Relaxed crystal structures

KNaO (P4/nmm), relaxed in PBE:
{"group": "P4/nmm", "origin": 2, "cell": {"a": 4.051, "c": 6.281}, "sites": [["Na", "2a", 0.75, 0.25, 0], ["K", "2c", 0.25, 0.25, 0.6329], ["O", "2c", 0.25, 0.25, 0.2069]]}

Na5LiO3 (Cmme), relaxed in PBE:
{"group": "Cmme", "cell": {"a": 5.452, "b": 16.356, "c": 5.456}, "sites": [["Li", "4a", 0.25, 0, 0], ["Na", "4b", 0.25, 0, 0.5], ["Na", "8j", 0.25, 0.1631, 0], ["Na", "8k", 0.25, 0.1643, 0.5], ["O", "8m", 0, 0.0756, 0.229], ["O", "4g", 0, 0.25, 0.7447]]}

Na5LiO3 (P2/c), relaxed in PBE:
{"group": "P2/c", "cell": {"a": 8.444, "b": 5.607, "c": 5.524, "beta": 103.58}, "sites": [["Na", "2e", 0, 0.0896, 0.25], ["Na", "4g", 0.3269, 0.4935, 0.4369], ["Na", "4g", 0.3323, 0.0085, 0.9416], ["Li", "2e", 0, 0.6272, 0.25], ["O", "2f", 0.5, 0.2506, 0.25], ["O", "4g", 0.1642, 0.245, 0.6225]]}

Na5LiO3 (Cm), relaxed in PBE:
{"group": "Cm", "cell": {"a": 7.111, "b": 11.251, "c": 4.015, "beta": 129.51}, "sites": [["Li", "2a", 0.075, 0, 0.925], ["O", "4b", 0.2531, 0.1565, 0.1739], ["O", "2a", 0.7748, 0, 0.277], ["Na", "2a", 0.5581, 0, 0.5209], ["Na", "4b", 1.0019, 0.1623, 0.4081], ["Na", "4b", 0.5014, 0.1655, -0.0589]]}

Na5LiO3 (C2/m), relaxed in PBE:
{"group": "C2/m", "cell": {"a": 6.702, "b": 11.759, "c": 6.668, "beta": 109.91}, "sites": [["Li", "4i", 0.1058, 0, 0.8894], ["Na", "4i", 0.3577, 0, 0.6264], ["O", "4i", 0.2138, 0, 0.2168], ["O", "8j", 0.2499, 0.1632, 0.7503], ["Na", "8j", 0.3675, 0.1618, 0.1177], ["Na", "8j", 0.1161, 0.1676, 0.3659]]}

Na5LiO3 (Amm2), relaxed in PBE:
{"group": "Amm2", "cell": {"a": 3.672, "b": 10.577, "c": 5.853}, "sites": [["Li", "2a", 0, 0, 0.25], ["Na", "4d", 0, 0.132, 0.8354], ["Na", "2b", 0.5, 0, 0.5468], ["Na", "4e", 0.5, 0.3088, 0.6865], ["O", "2b", 0.5, 0, -0.0242], ["O", "4d", 0, 0.1527, 0.437]]}
